Relaxed structures from a DFT study of a free-standing 0.84 nm diameter [2-1-10] nanowire of NbSi2 (P6222); 18 atoms per repeat

They can include metastable forms, forms that only their symmetry keeps from distorting, and reference structures, such as a clean host or a free molecule. Many lattices were held, and may come from another functional.

A wire (6 Nb and 12 Si atoms), relaxed in PBEsol:
18
Lattice="4.8062 0 0 0 18.3 0 0 -9.15 15.8483" pbc="T F F"
Si 0.019 6.018 4.497
Si 0.02 3.572 4.681
Nb 2.412 4.951 4.834
Si 3.617 7.277 6.208
Si 1.217 1.533 6.469
Nb 3.625 2.494 6.796
Si 1.272 3.899 6.808
Si 3.804 5.034 6.905
Nb 1.256 6.544 6.923
Nb 1.171 2.475 9.016
Si 3.524 3.88 9.029
Si 0.993 5.016 8.952
Nb 3.541 6.526 8.959
Si 3.579 1.507 9.325
Si 1.18 7.247 9.686
Nb 2.385 4.9 11.021
Si 4.777 3.518 11.15
Si 4.778 5.96 11.376

A wire (6 Nb and 12 Si atoms), relaxed in PBEsol:
18
Lattice="4.8062 0 0 0 18.3 0 0 -9.15 15.8483" pbc="T F F"
Si 0.025 3.317 4.645
Si 4.781 5.833 4.645
Nb 2.403 4.575 4.79
Si 1.167 1.698 6.31
Si 3.639 7.452 6.31
Si 1.12 4.02 6.845
Si 3.686 5.13 6.845
Nb 3.57 2.539 6.893
Nb 1.236 6.611 6.893
Nb 1.236 2.539 8.955
Si 3.686 4.02 9.003
Si 1.12 5.13 9.003
Nb 3.57 6.611 8.955
Si 3.639 1.698 9.538
Si 1.167 7.452 9.538
Nb 2.403 4.575 11.059
Si 4.781 3.317 11.203
Si 0.025 5.833 11.203

A wire (6 Nb and 12 Si atoms), relaxed in r2SCAN:
18
Lattice="4.8062 0 0 0 18.3 0 0 -9.15 15.8483" pbc="T F F"
Si 0.01 6.028 4.465
Si 0.004 3.596 4.643
Nb 2.405 4.961 4.823
Si 3.609 7.265 6.18
Si 1.216 1.518 6.48
Nb 3.624 2.485 6.783
Si 1.25 3.89 6.787
Si 3.796 5.029 6.909
Nb 1.247 6.55 6.921
Si 1 5.011 8.947
Nb 1.172 2.466 9.029
Nb 3.55 6.533 8.961
Si 3.546 3.87 9.05
Si 3.58 1.493 9.314
Si 1.188 7.235 9.713
Nb 2.392 4.909 11.032
Si 4.794 3.541 11.188
Si 4.787 5.97 11.408
